Relaxed surfaces of HfTi2N3 (P-3m1)

Miller indices refer to the conventional cell with roughly a = 3.1 Å, c = 7.5 Å. A slab's termination, or an adsorbate's site, needn't be the most stable one. Unless it was free, the lattice is the bulk crystal's, which may come from another functional.

A (10-12) slab (5 Hf, 15 N and 10 Ti atoms), relaxed in r2SCAN:
30
Lattice="3.0816 0 0 0 9.1807 0 0 0 23.7711" pbc="T T F"
N 1.541 4.506 7.443
N 1.541 1.458 7.537
N 1.541 7.661 7.504
Hf 0 6.108 7.56
Ti 0 0 7.743
Ti 0 2.914 7.672
Ti 1.541 1.428 9.706
N 0 2.932 9.694
Hf 1.541 4.524 9.695
N 0 6.117 9.688
N 0 9.112 9.741
Ti 1.541 7.625 9.755
Ti 0 9.027 11.832
N 1.541 1.375 11.87
Hf 0 2.975 11.886
N 1.541 4.574 11.901
Ti 0 6.103 11.939
N 1.541 7.565 11.886
N 0 6.018 14.03
Ti 1.541 7.505 14.016
Hf 1.541 1.425 14.076
N 0 3.017 14.078
Ti 1.541 4.521 14.065
N 0 9.013 14.083
Ti 0 5.949 16.029
Ti 0 3.035 16.099
N 1.541 4.491 16.235
Hf 0 9.022 16.211
N 1.541 1.443 16.328
N 1.541 7.468 16.267

A (10-13) slab (6 Hf, 18 N and 12 Ti atoms), relaxed in r2SCAN with the first 14 atoms held:
36
Lattice="3.0816 0 0 1.5408 10.9497 0 0 0 25.6158" pbc="T T F"
N 1.541 6.642 10.833
Ti 3.082 8.145 11.141
N 1.541 9.595 11.391
Ti 1.541 0.095 11.64
N 3.082 1.598 11.948
Hf 1.541 3.144 12.301
N 3.082 4.69 12.654
Ti 1.541 6.194 12.962
N 3.082 7.644 13.211
Ti 1.541 9.093 13.461
N 3.082 10.597 13.769
Hf 3.082 1.193 14.122
N 1.541 2.739 14.475
Ti 3.082 4.243 14.782
Ti 1.541 1.225 7.727
N 3.082 2.539 7.74
Ti 1.541 3.979 8.186
N 3.082 5.523 8.27
Hf 1.541 7.046 8.712
N 3.082 8.571 8.948
Ti 1.541 9.978 9.36
N 1.541 0.563 9.574
Ti 3.082 2.052 9.885
N 1.541 3.554 10.168
Hf 3.082 5.094 10.489
N 1.541 5.699 15.001
Ti 3.082 7.136 15.252
N 1.541 8.661 15.686
Hf 3.082 10.277 16.213
N 3.082 0.855 16.295
Ti 1.541 2.404 16.457
N 3.082 3.746 16.888
Ti 1.541 5.178 16.937
N 3.082 6.563 17.425
Hf 1.541 8.114 17.756
N 3.082 9.436 18.038
